Relaxed point defects in Co2AlSi2 (P-3m1)

Each is one defect in a periodic cell, named by the atoms that it adds and removes. Nearby atoms may have rearranged, and its site needn't be the most stable one. Unless it was free, the lattice is the bulk crystal's, which may come from another functional.

One interstitial N atom (Al14Co28NSi28), relaxed in r2SCAN with the lattice free:
71
Lattice="0.0309 -0.0199 -9.1775 -7.8115 -6.7343 0.0118 -1.9908 10.1452 0.0288" pbc="T T T"
Al -1.935 3.369 -9.154
Co -7.809 -4.489 -8.436
Co -5.835 -1.155 -8.41
Co -1.907 -1.127 -8.421
Co -7.76 2.244 -8.422
Co -3.888 2.231 -8.42
Co -5.819 5.599 -8.42
Co -1.932 5.631 -8.415
Si -3.874 -2.266 -7.579
Si -5.824 1.101 -7.567
Si -2.023 1.096 -7.564
Si -7.491 4.326 -7.61
Si -3.869 4.488 -7.563
Si -1.949 7.884 -7.563
Si -7.829 -2.152 -7.549
N -6.803 -5.053 -6.87
Si -5.849 -1.131 -6.161
Si -1.933 -1.127 -6.173
Si -7.781 2.172 -6.162
Si -3.927 2.264 -6.161
Si -5.772 5.656 -6.16
Si -1.973 5.652 -6.156
Si -8.118 -4.307 -6.102
Co -3.899 -2.266 -5.331
Co -7.85 -2.225 -5.289
Co -5.865 1.122 -5.309
Co -1.977 1.153 -5.304
Co -7.8 4.506 -5.276
Co -3.909 4.521 -5.303
Co -1.962 7.908 -5.313
Al -3.909 -0.007 -4.569
Al -0.006 0.009 -4.558
Al -5.862 3.383 -4.57
Al -5.871 -3.359 -4.546
Al -7.822 0.023 -4.535
Al -3.917 6.775 -4.542
Al -1.996 3.405 -4.444
Co -7.825 -4.477 -3.8
Co -5.862 -1.114 -3.828
Co -1.953 -1.127 -3.842
Co -3.924 2.249 -3.823
Co -7.829 2.281 -3.829
Co -5.884 5.644 -3.827
Co -1.965 5.656 -3.818
Si -7.81 -2.221 -2.95
Si -3.898 -2.246 -2.986
Si -5.865 1.138 -2.972
Si -1.957 1.112 -2.967
Si -7.843 4.531 -2.974
Si -3.94 4.523 -2.965
Si -1.973 7.892 -2.968
Si -7.797 -4.493 -1.56
Si -5.855 -1.12 -1.578
Si -1.94 -1.126 -1.589
Si -3.889 2.249 -1.581
Si -7.83 2.26 -1.584
Si -1.963 5.634 -1.574
Si -5.871 5.66 -1.58
Co -7.81 -2.243 -0.705
Co -3.885 -2.246 -0.733
Co -5.864 1.117 -0.728
Co -1.944 1.128 -0.719
Co -7.815 4.515 -0.734
Co -3.904 4.523 -0.723
Co -1.967 7.887 -0.718
Al -5.832 3.367 -0.102
Al -5.83 -3.382 -0.016
Al -7.818 0.016 0.001
Al -3.911 -0.003 -0.004
Al -9.769 3.398 0.011
Al -3.919 6.779 0.023
